Relaxed structures from a DFT study of gaseous c-C4H7F; name: fluorocyclobutane

They can include metastable forms and fragments. An ion may have rearranged or come apart. Learned potentials proposed many of the starting structures.

The neutral form of the molecule with SMILES FC1CCC1 (4 C, 1 F and 7 H atoms, singlet), relaxed in ωB97X-D3(BJ):
12
pbc="F F F"
F -1.967 -0.611 -0.902
C -1.021 0.094 -0.174
C -0.161 -0.714 0.803
C 1.033 0.171 0.367
C 0.245 0.524 -0.92
H -1.537 0.931 0.306
H -0.452 -0.731 1.854
H -0.049 -1.736 0.434
H 1.156 1.038 1.019
H 1.999 -0.318 0.243
H 0.294 1.541 -1.309
H 0.459 -0.188 -1.72

The cation of the molecule with SMILES FC1CCC1 (4 C, 1 F and 7 H atoms, charge +1, doublet), relaxed in ωB97X-D3(BJ):
12
pbc="F F F"
F 1.948 -0.426 -0.946
C 1.131 -0.365 0.065
C 0.03 1.174 -0.056
C -1.117 0.242 0.102
C -0.198 -1.04 -0.042
H 1.646 -0.204 1.014
H 0.369 1.796 0.77
H 0.305 1.502 -1.057
H -1.595 0.29 1.077
H -1.849 0.287 -0.703
H -0.31 -1.522 -1.012
H -0.36 -1.733 0.788

The neutral form of the molecule with SMILES [CH]1CCC1 (4 C and 7 H atoms, doublet), relaxed in ωB97X-D3(BJ):
11
pbc="F F F"
C -0.047 -0.604 0.979
C 1.087 -0.199 0.084
C 0.041 0.516 -0.823
C -1.098 0.059 0.138
H -0.092 -1.18 1.894
H 1.837 0.462 0.535
H 1.628 -1.023 -0.397
H -0.032 0.111 -1.833
H 0.167 1.597 -0.887
H -1.65 0.874 0.622
H -1.839 -0.614 -0.312

The cation of the molecule with SMILES [CH]1CCC1 (4 C and 7 H atoms, charge +1, singlet), relaxed in ωB97X-D3(BJ):
11
pbc="F F F"
C 0.011 -0.062 0.899
C 1.138 -0.453 0.12
C 0.051 0.488 -0.661
C -1.208 -0.184 0.179
H 0.12 0.748 1.617
H 2.102 -0.028 0.374
H 1.153 -1.42 -0.37
H -0.047 0.012 -1.629
H 0.176 1.562 -0.677
H -2.037 0.452 0.465
H -1.46 -1.114 -0.318

The anion of the molecule with SMILES [CH]1CCC1 (4 C and 7 H atoms, charge -1, singlet), relaxed in ωB97X-D3(BJ):
11
pbc="F F F"
C -0.132 -1.173 0.396
C 1.047 -0.223 0.098
C 0.062 0.625 -0.738
C -1.067 0.027 0.133
H -0.164 -1.588 1.417
H 1.397 0.394 0.962
H 1.948 -0.602 -0.411
H 0.001 0.25 -1.764
H 0.19 1.717 -0.752
H -1.236 0.705 1.005
H -2.046 -0.13 -0.346
